Relaxed surfaces of RuSi15C16 (P3m1)

Miller indices refer to the conventional cell with roughly a = 6.2 Å, c = 10.1 Å. A slab's termination, or an adsorbate's site, needn't be the most stable one. Unless it was free, the lattice is the bulk crystal's, which may come from another functional.

A (10-10) slab (32 C, 2 Ru and 30 Si atoms), relaxed in r2SCAN with the first 32 atoms held:
64
Lattice="6.1855 0 0 0 10.1454 0 0 0 23.3563" pbc="T T F"
Si 1.54 0.022 9.9
Si 4.645 0.022 9.9
C 1.547 1.917 9.896
C 4.638 1.917 9.896
Si 1.544 5.071 9.898
Si 4.642 5.071 9.898
C 1.539 6.967 9.901
C 4.646 6.967 9.901
C 3.093 9.479 10.704
Si 0 2.542 10.79
Si 3.093 2.551 10.789
C 0 4.44 10.79
C 3.093 4.457 10.785
Si 0 7.611 10.79
Si 3.093 7.587 10.773
C 0 9.522 10.79
Si 0 0.022 12.568
C 0 1.917 12.576
C 3.093 1.998 12.575
Si 0 5.071 12.572
Si 3.093 5.073 12.575
C 0 6.967 12.567
C 3.093 6.997 12.575
Ru 3.093 10.107 12.575
Si 1.545 2.551 13.468
Si 4.64 2.551 13.468
C 1.543 4.457 13.47
C 4.643 4.457 13.47
Si 1.532 7.587 13.476
Si 4.653 7.587 13.476
C 1.472 9.479 13.511
C 4.713 9.479 13.511
Ru 0 10.106 7.059
C 3.093 1.831 7.3
C 0 6.935 7.325
C 3.093 6.9 7.342
C 0 1.747 7.433
Si 3.093 0.095 7.472
Si 0 5.205 7.472
Si 3.093 5.181 7.472
Si 1.585 2.472 8.069
Si 4.6 2.472 8.069
C 1.54 4.372 8.057
C 4.645 4.372 8.057
Si 1.555 7.57 8.063
Si 4.63 7.57 8.063
C 1.561 9.46 8.108
C 4.624 9.46 8.108
C 1.543 1.833 15.3
C 4.643 1.833 15.3
Si 1.546 5.009 15.319
Si 4.64 5.009 15.319
C 1.546 6.901 15.306
C 4.639 6.901 15.306
Si 1.536 10.086 15.346
Si 4.649 10.086 15.346
Si 0 2.642 15.892
Si 3.093 2.638 15.882
Si 0 7.704 15.907
Si 3.093 7.709 15.894
C 0 4.363 16.034
C 3.093 4.359 16.029
C 3.093 9.433 16.036
C 0 9.426 16.079

A (11-20) slab (64 C, 4 Ru and 60 Si atoms), relaxed in r2SCAN:
128
Lattice="10.1454 0 0 0 10.7135 0 0 0 26.8054" pbc="T T F"
C 9.432 6.253 7.223
C 4.368 6.268 7.271
C 1.826 7.982 7.25
C 6.894 7.998 7.278
Si 2.64 6.412 7.428
Si 7.706 6.422 7.427
Si 0.086 7.842 7.397
Si 5.169 7.846 7.439
Ru 10.12 0.142 8.59
Si 10.122 5.285 8.642
C 1.867 5.309 8.699
Si 5.046 5.298 8.689
C 6.939 5.301 8.698
Si 2.498 8.929 8.675
C 4.4 8.981 8.694
Si 7.595 8.978 8.681
C 9.489 8.959 8.675
C 4.388 3.609 8.882
C 9.473 3.585 8.861
C 1.753 10.622 8.948
C 6.954 10.685 8.862
Si 2.663 3.693 9.03
Si 7.738 3.677 9.019
Si 5.218 10.601 9.007
C 9.508 6.304 10.172
Si 2.517 0.904 10.337
C 4.417 0.903 10.317
Si 7.612 0.891 10.307
C 1.884 2.665 10.337
Si 5.06 2.68 10.297
C 6.947 2.659 10.326
Si 10.133 2.659 10.297
Si 2.561 6.268 10.307
C 4.471 6.256 10.288
Si 7.615 6.275 10.284
C 1.925 8.048 10.289
Si 5.093 8.029 10.311
C 6.988 8.046 10.292
Si 0.023 8.074 10.252
C 9.498 0.909 10.354
C 7.013 5.347 11.833
C 1.985 5.353 11.834
Si 5.084 5.35 11.839
Ru 10.086 5.354 11.809
Si 2.547 8.933 11.839
C 4.448 8.936 11.836
Si 7.623 8.933 11.835
C 9.529 8.928 11.82
Si 0.017 10.709 11.838
C 1.918 0.001 11.883
Si 5.087 -0.001 11.882
C 6.98 0.003 11.877
Si 7.604 3.544 11.891
C 9.487 3.465 11.89
Si 2.56 3.574 11.891
C 4.465 3.556 11.884
C 9.495 0.92 13.345
Si 2.553 0.893 13.424
C 4.462 0.895 13.415
Si 7.607 0.898 13.407
Si 0.028 2.672 13.444
C 1.924 2.676 13.424
Si 5.081 2.677 13.426
C 6.974 2.676 13.433
Si 2.553 6.25 13.381
C 4.462 6.251 13.391
Si 7.607 6.255 13.399
Si 0.028 8.029 13.362
C 1.924 8.033 13.382
Si 5.081 8.034 13.38
C 6.974 8.033 13.372
C 9.495 6.277 13.46
C 1.918 5.358 14.923
Si 5.087 5.356 14.923
C 6.98 5.36 14.929
C 9.487 8.821 14.916
Si 2.56 8.93 14.915
C 4.465 8.912 14.922
Si 7.604 8.901 14.914
Si 2.547 3.576 14.967
C 4.448 3.58 14.969
Si 7.623 3.577 14.971
C 9.529 3.571 14.986
Si 0.017 5.352 14.967
C 1.985 10.709 14.971
Si 5.084 10.707 14.966
C 7.013 10.704 14.973
Ru 10.086 10.711 14.997
Si 2.561 0.911 16.499
C 4.471 0.9 16.518
Si 7.615 0.919 16.521
C 1.925 2.691 16.516
Si 5.093 2.672 16.494
C 6.988 2.689 16.514
Si 7.612 6.248 16.499
Si 2.517 6.26 16.468
C 4.417 6.26 16.488
C 9.498 6.266 16.452
C 1.884 8.022 16.468
Si 5.06 8.037 16.508
C 6.947 8.016 16.48
Si 10.133 8.016 16.508
C 9.508 0.947 16.633
Si 0.023 2.717 16.553
Si 5.218 5.245 17.798
Si 2.663 9.049 17.775
Si 7.738 9.034 17.786
C 1.753 5.265 17.858
C 6.954 5.328 17.944
C 9.473 8.942 17.945
C 4.388 8.965 17.924
Si 2.498 3.572 18.131
C 4.4 3.625 18.111
Si 7.595 3.621 18.125
C 9.489 3.602 18.13
C 1.867 10.666 18.107
Si 5.046 10.655 18.116
C 6.939 10.658 18.108
Ru 10.12 5.499 18.215
Si 10.122 10.641 18.163
Si 2.64 1.056 19.378
Si 7.706 1.065 19.378
Si 0.086 2.485 19.408
Si 5.169 2.489 19.367
C 4.368 0.911 19.534
C 6.894 2.641 19.527
C 9.432 0.896 19.582
C 1.826 2.625 19.555

A (10-10) slab (32 C, 2 Ru and 30 Si atoms), relaxed in r2SCAN with the first 32 atoms held:
64
Lattice="6.1855 0 0 0 10.1454 0 0 0 23.3911" pbc="T T F"
Si 0 0.022 9.882
C 0 1.917 9.89
C 3.093 1.998 9.889
Si 0 5.071 9.886
Si 3.093 5.073 9.889
C 0 6.967 9.88
C 3.093 6.997 9.889
Ru 3.093 10.107 9.889
Si 1.545 2.551 10.782
Si 4.64 2.551 10.782
C 1.543 4.457 10.784
C 4.643 4.457 10.784
Si 1.532 7.587 10.79
Si 4.653 7.587 10.79
C 1.472 9.479 10.824
C 4.713 9.479 10.824
Si 1.552 0.022 12.571
Si 4.633 0.022 12.571
C 1.546 1.917 12.567
C 4.64 1.917 12.567
Si 1.549 5.071 12.569
Si 4.637 5.071 12.569
C 1.554 6.967 12.571
C 4.632 6.967 12.571
Si 0 7.587 13.443
C 0 9.479 13.374
Si 3.093 2.542 13.46
Si 0 2.551 13.459
C 3.093 4.44 13.46
C 0 4.457 13.456
Si 3.093 7.611 13.46
C 3.093 9.522 13.46
C 1.545 1.824 7.335
C 4.641 1.824 7.335
C 1.535 6.876 7.32
C 4.65 6.876 7.32
Si 1.546 0.096 7.461
Si 4.639 0.096 7.461
Si 1.541 5.159 7.458
Si 4.645 5.159 7.458
C 3.093 9.383 7.917
Si 0 2.472 8.045
Si 3.093 2.48 8.046
Si 0 7.542 8.038
Si 3.093 7.52 8.005
C 0 4.358 8.068
C 3.093 4.375 8.056
C 0 9.441 8.071
C 3.093 6.913 15.244
Ru 0 0.007 15.288
C 3.093 1.85 15.307
C 0 1.965 15.344
Si 0 5.025 15.303
Si 3.093 5.04 15.293
C 0 6.898 15.254
Si 3.093 10.1 15.262
Si 1.567 2.696 15.921
Si 4.619 2.696 15.921
C 1.557 4.414 16.036
C 4.628 4.414 16.036
Si 1.546 7.608 15.964
Si 4.64 7.608 15.964
C 1.578 9.361 15.967
C 4.608 9.361 15.967

A (0001) slab (32 C, 2 Ru and 30 Si atoms), relaxed in r2SCAN with the first 32 atoms held:
64
Lattice="6.1855 0 0 -3.0927 5.3568 0 0 0 32.8435" pbc="T T F"
C 0 1.79 12.334
C 3.093 1.786 12.317
C -1.543 4.462 12.334
C 1.543 4.462 12.334
Si 3.093 0.003 12.948
Si 1.549 2.677 12.948
Si 4.637 2.677 12.948
Si 0 0 12.95
C 3.093 0.008 14.844
C 1.554 2.674 14.844
C 4.632 2.674 14.844
C 0 0 14.874
Si 0 1.802 15.464
Si 3.093 1.786 15.488
Si -1.532 4.456 15.464
Si 1.532 4.456 15.464
C 3.093 1.786 17.399
C 0 1.871 17.355
C -1.472 4.421 17.355
C 1.472 4.421 17.355
Ru 0 0 17.984
Si 3.093 0.007 18.045
Si 1.552 2.675 18.045
Si 4.633 2.675 18.045
C -1.546 2.679 19.939
C 1.546 2.679 19.939
C 0 5.356 19.939
C 0 0 20.02
Si 0 1.787 20.573
Si 3.093 1.786 20.565
Si -1.545 4.463 20.573
Si 1.545 4.463 20.573
C 3.093 1.786 7.314
C 0 1.799 7.438
C -1.535 4.457 7.438
C 1.535 4.457 7.438
Ru 0 0 7.737
Si 3.093 0.099 7.885
Si 1.632 2.629 7.885
Si 4.553 2.629 7.885
C 0 0 9.839
C -1.54 2.682 9.815
C 1.54 2.682 9.815
C 0 5.35 9.815
Si 0 1.798 10.423
Si 3.093 1.786 10.416
Si -1.536 4.458 10.423
Si 1.536 4.458 10.423
C 0 1.794 22.484
C 3.093 1.786 22.486
C -1.539 4.46 22.484
C 1.539 4.46 22.484
Si 0 0 23.06
Si 3.093 0.008 23.114
Si 1.553 2.674 23.114
Si 4.632 2.674 23.114
C 0 0 25.035
C 3.093 0.019 25.04
C 1.563 2.669 25.04
C 4.623 2.669 25.04
Si 0 1.802 25.464
Si -1.532 4.456 25.464
Si 1.532 4.456 25.464
Si 3.093 1.786 26.005

A (20-21) slab (64 C, 4 Ru and 60 Si atoms), relaxed in r2SCAN with the first 48 atoms held:
128
Lattice="6.1855 0 0 3.0927 20.9861 0 0 0 25.5039" pbc="T T F"
Si 3.093 3.538 11.086
Si 6.185 3.536 11.082
Si 4.642 14.028 11.086
Si 7.729 14.028 11.086
Si 1.545 0.871 11.305
Si 4.64 0.871 11.305
Si 3.093 11.364 11.304
Si 6.185 11.356 11.303
C 3.093 5.398 11.577
C 6.185 5.371 11.561
C 4.646 15.861 11.573
C 7.725 15.861 11.573
C 1.543 2.713 11.794
C 4.643 2.713 11.794
C 3.093 13.208 11.787
C 6.185 13.191 11.787
Ru 3.093 8.405 12.371
Si 6.185 8.465 12.379
Si 4.645 18.956 12.389
Si 7.726 18.956 12.389
Si 1.532 5.738 12.598
Si 4.653 5.738 12.598
Si 3.093 16.238 12.574
Si 6.185 16.257 12.597
C 6.185 10.295 12.87
C 3.093 10.374 12.89
C 4.638 20.788 12.869
C 7.733 20.788 12.869
C 3.093 18.084 12.991
C 1.472 7.558 13.115
C 4.713 7.558 13.115
C 6.185 18.105 13.084
Si 1.549 2.851 13.676
Si 4.637 2.851 13.676
Si 3.093 13.347 13.675
Si 6.185 13.345 13.672
Si 3.093 0.179 13.892
Si 6.185 0.188 13.894
Si 4.64 10.68 13.895
Si 7.731 10.68 13.895
C 1.554 4.684 14.163
C 4.632 4.684 14.163
C 3.093 15.207 14.166
C 6.185 15.18 14.15
C 3.093 2.014 14.377
C 6.185 2.031 14.377
C 4.643 12.523 14.383
C 7.728 12.523 14.383
Si 5.902 17.243 7.317
C 6.187 19.114 7.29
Si 3.292 17.343 7.367
Si 7.732 20.047 7.437
Si 4.661 20.094 7.419
C 3.118 19.197 7.839
C 1.571 0.806 7.878
C 4.619 0.766 7.894
Si 4.644 11.93 8.583
Si 7.724 11.933 8.576
Si 6.182 14.751 8.553
Si 6.186 1.328 8.698
Si 3.098 1.425 8.663
Si 1.533 4.183 8.739
Si 4.656 4.188 8.74
Si 3.091 14.701 8.878
C 6.185 3.215 9.097
C 3.096 3.28 9.081
C 1.529 5.879 9.069
C 4.659 5.884 9.068
C 4.652 13.817 9.147
C 7.713 13.825 9.14
C 3.097 16.499 9.081
C 6.175 16.554 9.063
Ru 6.196 19.842 9.439
Si 3.103 19.567 9.814
Si 3.094 6.351 9.869
Si 6.187 6.372 9.93
Si 7.708 16.969 10.039
Si 4.662 16.97 10.068
C 3.093 8.202 10.172
Si 1.57 9.138 10.166
Si 4.617 9.133 10.171
C 6.188 0.428 10.342
C 4.639 10.957 10.292
C 7.733 10.962 10.283
C 3.091 0.637 10.378
C 6.188 8.232 10.449
C 4.66 18.786 10.489
C 7.723 18.786 10.478
Si 6.189 18.233 14.944
Si 1.539 7.754 15.035
Si 4.642 7.778 14.988
Ru 3.092 18.082 15.088
Si 3.094 5.099 15.172
Si 6.184 5.062 15.176
Si 4.577 15.49 15.222
Si 7.793 15.485 15.223
C 4.668 9.599 15.345
C 1.526 9.545 15.542
C 4.688 17.322 15.549
C 7.686 17.317 15.55
C 6.19 20.028 15.502
C 3.09 20.057 15.53
C 3.106 6.915 15.682
C 6.162 6.887 15.665
Si 3.078 2.123 16.3
Si 6.204 2.11 16.305
Si 4.642 20.656 16.294
Si 7.731 20.675 16.3
Si 4.528 12.57 16.398
Si 7.846 12.55 16.408
Si 3.171 9.926 16.452
Si 6.118 10.107 16.47
C 2.398 14.296 16.501
C 3.782 14.304 16.5
C 6.217 3.938 16.741
C 3.072 3.961 16.749
C 1.553 1.299 16.85
C 4.636 1.333 16.838
C 6.181 11.901 16.812
C 3.101 11.61 16.909
Si 4.654 4.39 17.585
Si 1.543 4.611 17.586
Si 3.209 7.015 17.636
Ru 6.055 7.172 17.688
C 3.912 8.74 17.794
C 5.267 8.917 17.861
C 1.564 6.318 18.102
C 4.633 6.01 18.214
